Relaxed point defects in Hf5RhGa2 (I4/mcm)

Each is one defect in a periodic cell, named by the atoms that it adds and removes. Nearby atoms may have rearranged, and its site needn't be the most stable one. Unless it was free, the lattice is the bulk crystal's, which may come from another functional.

One Ga vacancy (Ga11Hf30Rh6, net moment 7 μB), relaxed in r2SCAN:
47
Lattice="0 10.7002 0 5.3501 -5.3501 8.1374 21.4004 0 16.2749" pbc="T T T"
Hf 2.264 0.84 2.702
Hf 3.095 6.159 2.775
Hf 5.318 -0.032 4.089
Ga 3.607 1.721 5.424
Hf 6.159 3.095 5.363
Hf 4.509 7.614 5.443
Ga 7.071 8.958 5.424
Hf 5.524 0.174 6.806
Rh 5.381 5.302 6.785
Hf 6.171 -3.102 8.137
Hf 8.47 -0.923 8.137
Hf 9.816 2.229 8.137
Hf 7.579 4.465 8.137
Ga 8.963 7.042 8.137
Rh 10.652 0.031 9.49
Hf 10.694 5.344 9.489
Hf 9.871 -2.268 10.83
Hf 12.964 -0.841 10.832
Hf 11.54 2.264 10.839
Ga 8.948 3.598 10.817
Hf 13.782 4.52 10.83
Ga 12.421 7.071 10.841
Rh 10.703 0.002 12.206
Hf 16.018 10.668 12.186
Hf 13.795 6.159 13.5
Ga 14.298 -1.752 13.596
Hf 12.964 0.84 13.573
Ga 17.771 1.721 13.571
Hf 15.221 3.082 13.582
Hf 16.89 7.614 13.573
Hf 16.044 -0.006 14.924
Rh 16.002 5.381 14.922
Ga 17.742 -1.738 16.275
Hf 19.15 0.876 16.275
Hf 16.926 3.1 16.275
Ga 19.756 3.706 16.275
Hf 18.299 6.171 16.275
Hf 20.477 8.47 16.275
Rh 21.431 -0.048 17.628
Hf 21.574 5.524 17.606
Ga 19.658 -3.629 18.988
Hf 22.21 -2.256 19.05
Hf 20.559 2.264 18.97
Ga 23.122 3.607 18.988
Rh 21.403 0.002 20.344
Hf 23.664 -0.841 21.717
Hf 24.483 4.52 21.719
